Relaxed structures: P63/m Ba4Ta2O9(10-10) on F-43m InP(110)

1 cell of Ba4Ta2O9(10-10) on 4 of InP(110), with [1-210] along [001]; the film is strained by +1.4% and −3.0% in the plane and +1.0% along its normal. The learned potential PET-MAD placed the film on the substrate, for up to three pairs of terminations. DFT then relaxed up to 6 Å on each side of the interface, with the rest of the substrate held and the rest of the film rigid, and the same atoms of each slab alone.

The interface (32 Ba, 44 In, 72 O, 44 P and 16 Ta atoms), relaxed in r2SCAN+rVV10:
208
Lattice="0 5.886 0 -16.6482 0 0 0 0 60.48" pbc="T T F"
P -14.569 4.235 7.295
P -10.407 4.235 7.295
P -6.245 4.235 7.295
P -2.083 4.235 7.295
In -12.489 5.468 7.956
In -8.327 5.468 7.956
In -4.165 5.468 7.956
In -0.003 5.468 7.956
In -14.565 2.93 9.516
In -10.403 2.93 9.516
In -6.24 2.93 9.516
In -2.079 2.93 9.516
P -16.646 1.466 9.616
P -12.484 1.466 9.616
P -8.322 1.466 9.616
P -4.16 1.466 9.616
P -14.566 4.383 11.65
P -10.404 4.383 11.65
P -6.242 4.383 11.65
P -2.08 4.383 11.65
In -16.646 5.865 11.71
In -12.484 5.865 11.71
In -8.322 5.865 11.71
In -4.16 5.865 11.71
P -12.486 1.472 13.756
P -8.324 1.472 13.756
P -4.162 1.472 13.756
P 0 1.472 13.756
In -14.567 2.943 13.756
In -10.405 2.943 13.756
In -6.243 2.943 13.756
In -2.081 2.943 13.756
In -12.486 0 15.837
In -8.324 0 15.837
In -4.162 0 15.837
In 0 0 15.837
P -14.567 4.415 15.837
P -10.405 4.415 15.837
P -6.243 4.415 15.837
P -2.081 4.415 15.837
P -12.486 1.472 17.918
P -8.324 1.472 17.918
P -4.162 1.472 17.918
P 0 1.472 17.918
In -14.567 2.943 17.918
In -10.405 2.943 17.918
In -6.243 2.943 17.918
In -2.081 2.943 17.918
In -12.486 0 19.999
In -8.324 0 19.999
In -4.162 0 19.999
In 0 0 19.999
P -14.567 4.415 19.999
P -10.405 4.415 19.999
P -6.243 4.415 19.999
P -2.081 4.415 19.999
P -12.486 1.472 22.08
P -8.324 1.472 22.08
P -4.162 1.472 22.08
P 0 1.472 22.08
In -14.567 2.943 22.08
In -10.405 2.943 22.08
In -6.243 2.943 22.08
In -2.081 2.943 22.08
P -10.406 4.432 24.123
In -4.156 5.866 24.129
In -0.01 5.866 24.129
In -12.5 0.007 24.18
In -8.313 0.007 24.181
P -14.573 4.399 24.172
P -6.241 4.399 24.173
P -2.083 4.381 24.193
P -16.645 1.478 26.212
P -4.171 1.478 26.213
In -10.408 2.975 26.202
P -12.485 1.478 26.286
P -8.33 1.477 26.288
In -2.084 2.934 26.328
In -14.549 2.959 26.29
In -6.267 2.959 26.292
In -4.122 5.492 27.878
In -0.049 5.493 27.876
In -12.541 5.723 28.235
In -8.277 5.72 28.237
P -10.409 4.32 28.286
P -14.63 4.253 28.471
P -6.188 4.25 28.474
P -2.085 4.222 28.573
O -12.655 0.427 30.299
O -8.165 0.419 30.303
Ba -12.382 3.055 30.521
Ba -8.443 3.053 30.522
O -10.415 4.752 31.353
O -10.41 1.581 31.496
Ta -11.878 0.154 32.051
Ta -8.95 0.151 32.052
O -12.8 4.525 32.658
O -8.04 4.517 32.672
O -12.728 1.497 33.062
O -8.096 1.488 33.065
O -10.416 0.043 33.629
Ba -6.203 3.116 33.849
Ba -14.619 3.125 33.859
Ba -10.411 3.111 33.864
Ba -2.093 3.099 34.125
O -2.082 0.415 34.2
O -4.36 4.66 34.529
O -16.488 4.62 34.555
O -16.305 1.705 35.084
O -4.476 1.748 35.066
Ta -3.589 0.147 35.544
Ba -12.392 0.214 35.547
Ba -8.444 0.186 35.548
Ta -0.59 0.132 35.556
O -8.031 3.405 35.693
O -12.778 3.471 35.682
O -2.104 4.612 36.235
O -10.429 1.925 36.355
O -2.083 1.396 36.577
O -10.391 4.539 36.776
O -16.398 5.691 37.242
O -4.455 5.724 37.222
Ta -11.902 3.12 37.341
Ta -8.918 3.092 37.353
Ba -4.037 3.116 37.361
Ba -0.142 3.082 37.367
O -12.784 1.524 37.824
O -8.132 1.46 37.855
O -12.727 4.329 38.527
O -8.03 4.269 38.529
O -10.417 2.856 38.87
Ba -10.413 0.15 39.102
Ba -14.575 0.172 39.115
Ba -6.25 0.172 39.116
Ba -2.089 0.188 39.131
O -2.081 3.376 39.363
O -16.417 1.898 39.71
O -4.468 1.956 39.706
O -16.358 4.7 40.412
O -4.377 4.763 40.382
Ba -12.362 3.142 40.867
Ba -8.469 3.108 40.872
Ta -3.58 3.134 40.883
Ta -0.596 3.107 40.893
O -12.752 0.536 40.993
O -8.036 0.494 41.018
O -2.106 1.683 41.419
O -10.424 4.878 41.658
O -2.077 4.297 41.883
O -10.389 1.604 42.121
O -4.455 2.781 42.53
Ta -11.902 0.177 42.65
O -16.398 2.748 42.55
Ta -8.918 0.149 42.662
Ba -0.142 0.139 42.675
Ba -4.037 0.173 42.67
O -12.784 4.467 43.133
O -8.132 4.403 43.164
O -8.03 1.326 43.837
O -12.727 1.386 43.835
O -10.417 5.799 44.178
Ba -14.575 3.115 44.423
Ba -10.413 3.093 44.41
Ba -6.25 3.116 44.424
Ba -2.089 3.131 44.439
O -2.081 0.433 44.672
O -16.417 4.841 45.019
O -4.468 4.899 45.014
O -16.358 1.757 45.72
O -4.377 1.82 45.691
Ba -12.362 0.199 46.175
Ba -8.469 0.165 46.18
Ta -3.58 0.191 46.191
Ta -0.596 0.164 46.201
O -8.036 3.437 46.327
O -12.752 3.479 46.301
O -2.106 4.626 46.728
O -10.42 1.866 46.985
O -2.072 1.35 47.195
O -10.392 4.553 47.297
O -4.467 5.746 47.848
O -16.368 5.691 47.858
Ta -8.904 3.142 48.008
Ba -4.032 3.102 48.004
Ba -0.134 3.074 48.008
Ta -11.919 3.159 47.995
O -8.02 1.545 48.498
O -12.853 1.592 48.479
O -8.12 4.525 48.998
O -12.677 4.571 48.969
Ba -10.408 0.192 49.376
O -10.42 2.906 49.351
Ba -14.584 0.165 49.668
Ba -6.241 0.177 49.673
Ba -2.088 0.198 49.738
O -2.08 3.379 49.985
O -16.41 1.904 50.367
O -4.407 1.914 50.352
O -16.358 4.759 51.086
O -4.452 4.765 51.071
Ta -3.59 3.132 51.554
Ta -0.585 3.132 51.558
O -2.092 1.641 52.057
O -2.088 4.364 52.467
O -16.373 2.693 53.143
O -4.464 2.691 53.131
Ba -3.998 0.189 53.162
Ba -0.183 0.19 53.17

The strained slab of P63/m Ba4Ta2O9(10-10) alone (32 Ba, 72 O and 16 Ta atoms), relaxed in r2SCAN+rVV10:
120
Lattice="0 5.886 0 -16.6482 0 0 0 0 35.84" pbc="T T F"
O -12.793 0.57 6.564
O -8.042 0.565 6.563
Ba -12.338 3.078 6.572
Ba -8.51 3.074 6.557
O -10.422 4.795 7.237
O -10.413 1.621 7.635
Ta -11.914 0.145 8.148
Ta -8.92 0.139 8.149
O -12.794 4.412 8.633
O -8.054 4.395 8.626
O -12.711 1.395 9.325
O -8.11 1.371 9.333
O -10.417 5.775 9.706
Ba -14.57 3.1 10.034
Ba -10.415 3.073 9.991
Ba -6.262 3.093 10.019
O -2.088 0.37 10.342
Ba -2.096 3.061 10.326
O -16.481 4.592 10.711
O -4.374 4.626 10.688
O -16.313 1.681 11.215
O -4.484 1.718 11.196
Ta -3.601 0.122 11.692
Ta -0.589 0.108 11.703
Ba -12.365 0.193 11.701
Ba -8.475 0.167 11.702
O -8.044 3.402 11.844
O -12.775 3.465 11.833
O -2.107 4.598 12.398
O -10.433 1.91 12.502
O -2.089 1.388 12.707
O -10.397 4.52 12.94
O -16.403 5.676 13.395
O -4.46 5.709 13.376
Ta -11.908 3.104 13.495
Ta -8.923 3.077 13.507
Ba -4.042 3.1 13.515
Ba -0.147 3.067 13.52
O -8.137 1.445 14.009
O -12.789 1.509 13.978
O -12.732 4.314 14.681
O -8.035 4.254 14.683
O -10.422 2.841 15.024
Ba -10.418 0.135 15.256
Ba -14.58 0.157 15.268
Ba -6.255 0.157 15.27
Ba -2.094 0.173 15.284
O -2.086 3.361 15.517
O -16.422 1.883 15.864
O -4.473 1.941 15.86
O -4.382 4.748 16.536
O -16.363 4.685 16.565
Ba -12.367 3.127 17.021
Ba -8.474 3.093 17.026
Ta -3.585 3.119 17.037
Ta -0.601 3.092 17.047
O -12.758 0.521 17.147
O -8.041 0.479 17.172
O -2.111 1.668 17.573
O -10.429 4.863 17.812
O -2.082 4.282 18.037
O -10.394 1.589 18.275
O -16.403 2.733 18.704
O -4.46 2.766 18.684
Ta -8.923 0.134 18.816
Ba -0.147 0.124 18.829
Ta -11.908 0.162 18.804
Ba -4.042 0.158 18.823
O -8.137 4.388 19.317
O -12.789 4.452 19.287
O -8.035 1.311 19.991
O -12.732 1.371 19.989
O -10.422 5.784 20.332
Ba -14.58 3.1 20.577
Ba -10.418 3.078 20.564
Ba -6.255 3.1 20.578
Ba -2.094 3.116 20.593
O -2.086 0.418 20.826
O -16.422 4.826 21.172
O -4.473 4.884 21.168
O -4.382 1.805 21.845
O -16.363 1.742 21.874
Ba -8.474 0.15 22.334
Ba -12.367 0.184 22.329
Ta -3.585 0.176 22.345
Ta -0.601 0.149 22.355
O -8.041 3.422 22.48
O -12.758 3.464 22.455
O -2.111 4.611 22.881
O -10.425 1.851 23.139
O -2.077 1.335 23.349
O -10.397 4.538 23.451
O -16.373 5.676 24.012
O -4.472 5.731 24.002
Ta -11.924 3.144 24.149
Ta -8.909 3.127 24.162
Ba -4.037 3.087 24.157
Ba -0.139 3.059 24.162
O -12.858 1.577 24.633
O -8.025 1.53 24.652
O -12.682 4.556 25.122
O -8.125 4.51 25.152
Ba -10.413 0.177 25.529
O -10.425 2.891 25.505
Ba -14.589 0.15 25.822
Ba -6.246 0.162 25.826
Ba -2.093 0.183 25.892
O -2.086 3.364 26.138
O -16.416 1.889 26.521
O -4.412 1.899 26.505
O -16.363 4.744 27.239
O -4.457 4.75 27.225
Ta -3.595 3.117 27.707
Ta -0.59 3.117 27.711
O -2.098 1.626 28.211
O -2.093 4.349 28.62
Ba -4.003 0.174 29.316
Ba -0.188 0.175 29.324
O -16.378 2.678 29.297
O -4.469 2.676 29.284
